Relaxed surfaces of Ga2CoLi (Fm-3m)

Miller indices refer to the conventional cell with roughly a = 5.8 Å. A slab's termination, or an adsorbate's site, needn't be the most stable one. Unless it was free, the lattice is the bulk crystal's, which may come from another functional.

A (111) slab (8 Co, 16 Ga and 8 Li atoms), relaxed in RPBE:
32
Lattice="4.2012 0 0 0 7.2767 0 0 0 27.781" pbc="T T F"
Li 2.101 6.054 6.914
Ga 0 0.126 7.885
Ga 2.101 3.542 7.855
Co 0 4.906 8.739
Co 2.101 1.177 8.845
Ga 0 2.466 9.322
Ga 2.101 6.043 9.595
Li 2.101 3.588 10.45
Li 0 0.055 10.457
Ga 2.101 1.214 11.333
Ga 0 4.847 11.257
Co 0 2.432 12.229
Co 2.101 6.055 12.216
Ga 0 0.006 13.006
Ga 2.101 3.631 13.012
Li 2.101 1.207 13.925
Li 0 4.857 13.856
Ga 0 2.433 14.769
Ga 2.101 6.058 14.775
Co 0 0.009 15.565
Co 2.101 3.632 15.552
Ga 0 4.85 16.448
Ga 2.101 1.216 16.524
Li 0 2.476 17.331
Li 2.101 6.009 17.324
Ga 0 0.021 18.186
Ga 2.101 3.598 18.459
Co 0 4.887 18.936
Co 2.101 1.157 19.042
Ga 0 2.522 19.926
Ga 2.101 5.938 19.896
Li 0 0.01 20.867

A (111) slab with H added as an adsorbate (16 Co, 32 Ga, 1 H and 16 Li atoms), relaxed in RPBE with the first 34 atoms held:
65
Lattice="4.2012 7.2767 0 -4.2012 7.2767 0 0 0 27.781" pbc="T T F"
Li -2.101 6.054 5.664
Li 2.101 6.054 5.664
Ga 0 0.126 6.635
Ga 0 7.403 6.635
Ga -2.101 10.819 6.605
Ga 2.101 10.819 6.605
Co 0 4.906 7.489
Co 0 12.183 7.489
Co -2.101 8.454 7.595
Co 2.101 8.454 7.595
Ga 0 2.466 8.072
Ga 0 9.743 8.072
Ga -2.101 6.043 8.345
Ga 2.101 6.043 8.345
Li 0 0.055 9.207
Li 0 7.331 9.207
Li -2.101 10.864 9.2
Li 2.101 10.864 9.2
Ga 0 4.847 10.007
Ga 0 12.124 10.007
Ga -2.101 8.49 10.083
Ga 2.101 8.49 10.083
Co 0 2.432 10.979
Co -2.101 6.055 10.966
Co 2.101 6.055 10.966
Co 0 9.708 10.979
Ga 0 0.006 11.756
Ga 0 7.282 11.756
Ga -2.101 10.908 11.762
Ga 2.101 10.908 11.762
Li 0 4.857 12.606
Li 0 12.134 12.606
Li -2.101 8.484 12.675
Li 2.101 8.484 12.675
Ga 0 2.426 13.572
Ga -2.101 6.068 13.564
Ga 2.101 6.06 13.551
Ga 0 9.703 13.572
Co 2.101 3.638 14.22
Co 0.015 7.28 14.3
Co 4.186 7.28 14.3
Co 2.101 10.913 14.281
Ga -0.002 4.851 15.224
Ga -2.101 8.49 15.248
Ga 0.002 12.127 15.224
Ga 2.101 8.484 15.315
Li 2.101 5.864 16.121
Li -2.101 6.092 16.126
Li 0.175 2.507 16.213
Li -0.175 9.784 16.213
Ga 2.101 10.9 16.786
Ga 0.034 7.304 16.904
Ga 4.167 7.304 16.904
Co 0.018 4.92 17.771
Co -2.101 8.321 17.824
Ga -2.101 10.798 17.789
Co -0.018 12.197 17.771
Co 2.101 8.471 17.888
Ga -2.101 5.614 18.704
Ga 2.101 6.081 18.655
Ga -0.432 2.749 18.795
Ga 0.432 10.025 18.795
H -2.101 8.207 19.414
Li -4.006 7.421 19.523
Li -0.195 7.421 19.523

A (111) slab (16 Co, 32 Ga and 16 Li atoms), relaxed in RPBE with the first 34 atoms held:
64
Lattice="4.2012 7.2767 0 -4.2012 7.2767 0 0 0 27.781" pbc="T T F"
Li -2.101 6.054 5.664
Li 2.101 6.054 5.664
Ga 0 0.126 6.635
Ga 0 7.403 6.635
Ga -2.101 10.819 6.605
Ga 2.101 10.819 6.605
Co 0 4.906 7.489
Co 0 12.183 7.489
Co -2.101 8.454 7.595
Co 2.101 8.454 7.595
Ga 0 2.466 8.072
Ga 0 9.743 8.072
Ga -2.101 6.043 8.345
Ga 2.101 6.043 8.345
Li 0 0.055 9.207
Li 0 7.331 9.207
Li -2.101 10.864 9.2
Li 2.101 10.864 9.2
Ga 0 4.847 10.007
Ga 0 12.124 10.007
Ga -2.101 8.49 10.083
Ga 2.101 8.49 10.083
Co 0 2.432 10.979
Co -2.101 6.055 10.966
Co 2.101 6.055 10.966
Co 0 9.708 10.979
Ga 0 0.006 11.756
Ga 0 7.282 11.756
Ga -2.101 10.908 11.762
Ga 2.101 10.908 11.762
Li 0 4.857 12.606
Li 0 12.134 12.606
Li -2.101 8.484 12.675
Li 2.101 8.484 12.675
Ga 0 2.428 13.528
Ga -2.101 6.057 13.536
Ga 2.101 6.057 13.536
Ga 0 9.705 13.528
Co 0 0.004 14.324
Co 0 7.281 14.324
Co -2.101 10.904 14.307
Co 2.101 10.904 14.305
Ga 0 4.845 15.191
Ga 0 12.122 15.191
Ga -2.101 8.485 15.271
Ga 2.101 8.486 15.27
Li -0.001 2.472 16.083
Li -2.101 5.997 16.075
Li 2.101 5.999 16.075
Li 0.001 9.748 16.083
Ga 0 0.013 16.943
Ga 0 7.289 16.943
Ga -2.101 10.867 17.238
Ga 2.101 10.866 17.244
Co 0 4.876 17.687
Co 0 12.153 17.687
Co -2.101 8.428 17.802
Co 2.101 8.426 17.801
Ga -2.101 5.942 18.637
Ga 2.101 5.94 18.638
Ga 0.001 2.5 18.673
Ga -0.001 9.776 18.673
Li 0 7.272 19.62
Li 0 14.548 19.62

A (111) slab with CH3 added as an adsorbate (1 C, 16 Co, 32 Ga, 3 H and 16 Li atoms), relaxed in RPBE with the first 34 atoms held:
68
Lattice="4.2012 7.2767 0 -4.2012 7.2767 0 0 0 27.781" pbc="T T F"
Li -2.101 6.054 5.664
Li 2.101 6.054 5.664
Ga 0 0.126 6.635
Ga 0 7.403 6.635
Ga -2.101 10.819 6.605
Ga 2.101 10.819 6.605
Co 0 4.906 7.489
Co 0 12.183 7.489
Co -2.101 8.454 7.595
Co 2.101 8.454 7.595
Ga 0 2.466 8.072
Ga 0 9.743 8.072
Ga -2.101 6.043 8.345
Ga 2.101 6.043 8.345
Li 0 0.055 9.207
Li 0 7.331 9.207
Li -2.101 10.864 9.2
Li 2.101 10.864 9.2
Ga 0 4.847 10.007
Ga 0 12.124 10.007
Ga -2.101 8.49 10.083
Ga 2.101 8.49 10.083
Co 0 2.432 10.979
Co -2.101 6.055 10.966
Co 2.101 6.055 10.966
Co 0 9.708 10.979
Ga 0 0.006 11.756
Ga 0 7.282 11.756
Ga -2.101 10.908 11.762
Ga 2.101 10.908 11.762
Li 0 4.857 12.606
Li 0 12.134 12.606
Li -2.101 8.484 12.675
Li 2.101 8.484 12.675
Ga 0 2.428 13.544
Ga -2.101 6.058 13.529
Ga 2.102 6.058 13.529
Ga 0 9.705 13.522
Co 0 0.003 14.341
Co 0 7.278 14.306
Co -2.099 10.907 14.329
Co 2.1 10.908 14.327
Ga 0 4.842 15.185
Ga -2.107 8.489 15.245
Ga 2.108 8.489 15.245
Ga 0 12.129 15.186
Li -2.109 5.995 16.066
Li 2.11 5.997 16.065
Li 0.002 9.758 16.076
Li -0.001 2.474 16.176
Ga 0 7.281 16.913
Ga 0.001 0.023 17.014
Ga -2.099 10.876 17.324
Ga 2.103 10.875 17.334
Co 0.001 4.9 17.664
Co -2.073 8.425 17.727
Co 2.072 8.424 17.726
Co 0.002 12.153 17.684
Ga -2.109 5.992 18.615
Ga 2.111 5.99 18.615
Ga 0 9.73 18.648
Ga 0.006 2.557 18.749
Li 0 7.256 19.601
Li 0 0.124 19.687
C 0.002 2.348 20.807
H -0.906 2.844 21.175
H 0.887 2.883 21.177
H 0.026 1.346 21.281
